Relaxed surfaces of NiGeO2 (P21/c)

Miller indices refer to the conventional cell with roughly a = 6.7 Å, b = 6.1 Å, c = 5.2 Å, beta = 105.1°. A slab's termination, or an adsorbate's site, needn't be the most stable one. Unless it was free, the lattice is the bulk crystal's, which may come from another functional.

A (100) slab (8 Ge, 8 Ni and 16 O atoms), relaxed in r2SCAN+U:
32
Lattice="5.0997 0 0 0 5.8376 0 0 0 26.0616" pbc="T T F"
Ge 2.327 3.42 6.987
Ge 4.877 5.336 6.987
O 0.693 3.821 8.037
O 3.243 4.935 8.037
O 0.372 0.659 8.29
O 2.922 2.26 8.29
Ni 3.737 0.707 9.318
Ni 1.187 2.212 9.318
Ni 3.914 3.628 9.464
Ni 1.364 5.129 9.464
O 2.181 3.578 10.494
O 4.73 5.179 10.494
O 1.855 0.906 10.739
O 4.404 2.013 10.739
Ge 0.226 0.506 11.791
Ge 2.776 2.412 11.791
Ge 0.235 3.425 14.268
Ge 2.785 5.332 14.268
O 3.707 3.826 15.32
O 1.157 4.931 15.32
O 3.376 0.659 15.567
O 0.826 2.259 15.567
Ni 1.642 0.708 16.596
Ni 4.192 2.211 16.596
Ni 1.816 3.625 16.746
Ni 4.366 5.132 16.746
O 0.079 3.579 17.772
O 2.629 5.178 17.772
O 4.854 0.903 18.027
O 2.304 2.015 18.027
Ge 3.22 0.501 19.076
Ge 0.671 2.418 19.076
